Relaxed structures: F-43m BP(110) on R-3m B6As(10-11)

2 cells of BP(110) on 1 of B6As(10-11), with [1-1-2] along [1-10-1]; the film is strained by −4.2% and −4.2% in the plane and +1.6% along its normal. The learned potential PET-MAD placed the film on the substrate, for up to three pairs of terminations. DFT then relaxed up to 6 Å on each side of the interface, with the rest of the substrate held and the rest of the film rigid, and the same atoms of each slab alone.

The interface (8 As, 76 B and 28 P atoms), relaxed in r2SCAN+rVV10:
112
Lattice="5.3108 0 0 1.773 5.0061 0 0 0 56" pbc="T T F"
As 6.034 4.26 7.361
B 3.371 2.381 8.224
B 2.011 1.417 8.308
B 3.516 0.684 8.639
B 1.818 3.082 8.639
B 4.489 1.944 9.508
B 3.328 3.584 9.508
B 1.996 0.242 9.594
B 0.895 1.801 9.592
B 3.495 0.757 10.407
B 1.877 3.042 10.407
B 3.435 2.43 10.868
B 1.99 1.407 11.092
As 6.207 4.388 11.494
As 4.429 3.13 12.451
B 1.575 1.113 12.812
B 0.111 0.078 13.065
B 5.385 1.746 13.523
B 3.443 4.493 13.523
B 2.671 0.725 14.313
B 1.575 2.276 14.313
B 4.42 0.533 14.462
B 1.979 3.989 14.462
B 5.422 1.772 15.252
B 3.48 4.519 15.252
B 1.67 1.18 15.71
B 0.206 0.145 15.963
As 4.436 3.135 16.324
As 2.656 1.877 17.298
B 6.886 4.867 17.659
B 5.422 3.832 17.912
B 3.612 0.493 18.37
B 1.67 3.24 18.37
B 5.113 1.023 19.16
B 2.671 4.478 19.16
B 5.516 2.736 19.308
B 4.42 4.287 19.308
B 3.649 0.519 20.099
B 1.707 3.266 20.099
B 6.981 4.934 20.557
B 5.517 3.898 20.81
As 2.66 1.88 21.157
As 0.886 0.625 22.14
B 5.106 3.613 22.515
B 3.64 2.564 22.739
B 5.193 1.978 23.209
B 3.619 4.244 23.201
B 6.175 3.223 24.037
B 3.722 1.458 24.136
B 2.619 3.037 24.101
B 5.113 4.752 24.068
B 5.223 1.993 24.924
B 3.631 4.258 24.913
B 3.637 2.691 25.537
B 5.209 3.566 25.555
As 0.941 0.652 26.003
B 6.064 3.478 27.148
P 2.601 2.802 27.244
P 4.374 0.288 27.43
B 2.492 0.96 27.404
P 5.255 2.84 28.86
B 3.451 3.429 28.9
P 1.697 0.308 29.018
B 5.217 0.953 29.011
P 2.59 2.822 30.545
B 6.107 3.441 30.526
P 4.355 0.328 30.606
B 2.565 0.93 30.61
P 1.698 0.321 32.213
B 5.223 0.935 32.211
P 5.248 2.829 32.175
B 3.451 3.434 32.183
P 4.359 0.324 33.819
B 2.564 0.933 33.819
P 2.591 2.827 33.819
B 6.106 3.436 33.819
P 1.704 0.324 35.444
B 5.219 0.933 35.444
P 5.246 2.827 35.444
B 3.45 3.436 35.444
P 4.359 0.324 37.069
B 2.564 0.933 37.07
P 2.591 2.827 37.069
B 6.106 3.436 37.07
P 1.704 0.324 38.695
B 5.219 0.933 38.695
P 5.246 2.827 38.695
B 3.45 3.436 38.695
P 4.359 0.324 40.32
B 2.564 0.933 40.321
P 2.591 2.827 40.32
B 6.106 3.436 40.321
P 1.704 0.324 41.946
B 5.219 0.933 41.946
P 5.246 2.827 41.946
B 3.45 3.436 41.946
P 4.359 0.324 43.571
B 2.564 0.933 43.571
P 2.591 2.827 43.571
B 6.106 3.436 43.571
P 1.707 0.326 45.206
B 5.219 0.932 45.18
P 5.249 2.829 45.206
B 3.45 3.435 45.18
P 4.358 0.324 46.815
P 2.589 2.827 46.815
B 2.565 0.934 46.86
B 6.107 3.437 46.86
B 5.449 1.1 48.137
B 3.68 3.603 48.137
P 1.792 0.392 48.665
P 5.334 2.895 48.665

The strained slab of F-43m BP(110) alone (28 B and 28 P atoms), relaxed in r2SCAN+rVV10:
56
Lattice="5.3108 0 0 1.773 5.0061 0 0 0 34.56" pbc="T T F"
P 4.473 0.383 6.481
P 2.704 2.886 6.481
B 2.809 1.084 7.012
B 6.351 3.587 7.012
P 1.708 0.307 8.337
B 5.226 0.917 8.31
P 5.25 2.81 8.337
B 3.458 3.42 8.31
P 4.363 0.306 9.949
P 2.594 2.809 9.949
B 2.568 0.914 9.981
B 6.11 3.417 9.981
P 1.702 0.303 11.593
B 5.221 0.912 11.586
P 5.244 2.806 11.593
B 3.452 3.415 11.586
P 4.359 0.303 13.212
B 2.563 0.912 13.213
P 2.59 2.806 13.212
B 6.105 3.415 13.213
P 1.703 0.303 14.838
B 5.219 0.912 14.838
P 5.245 2.806 14.838
B 3.45 3.415 14.838
P 4.359 0.303 16.463
B 2.563 0.912 16.463
P 2.59 2.806 16.463
B 6.105 3.415 16.463
P 1.703 0.303 18.088
B 5.219 0.912 18.089
P 5.245 2.806 18.088
B 3.45 3.415 18.089
P 4.359 0.303 19.714
B 2.563 0.912 19.714
P 2.59 2.806 19.714
B 6.105 3.415 19.714
P 1.703 0.303 21.339
B 5.219 0.912 21.34
P 5.245 2.806 21.339
B 3.45 3.415 21.34
P 4.359 0.303 22.965
B 2.563 0.912 22.965
P 2.59 2.806 22.965
B 6.105 3.415 22.965
P 1.707 0.306 24.6
B 5.218 0.911 24.574
P 5.249 2.809 24.6
B 3.45 3.414 24.574
P 4.357 0.303 26.209
P 2.588 2.806 26.209
B 2.564 0.913 26.254
B 6.106 3.416 26.254
B 5.448 1.079 27.531
B 3.679 3.582 27.531
P 1.792 0.371 28.058
P 5.334 2.874 28.058
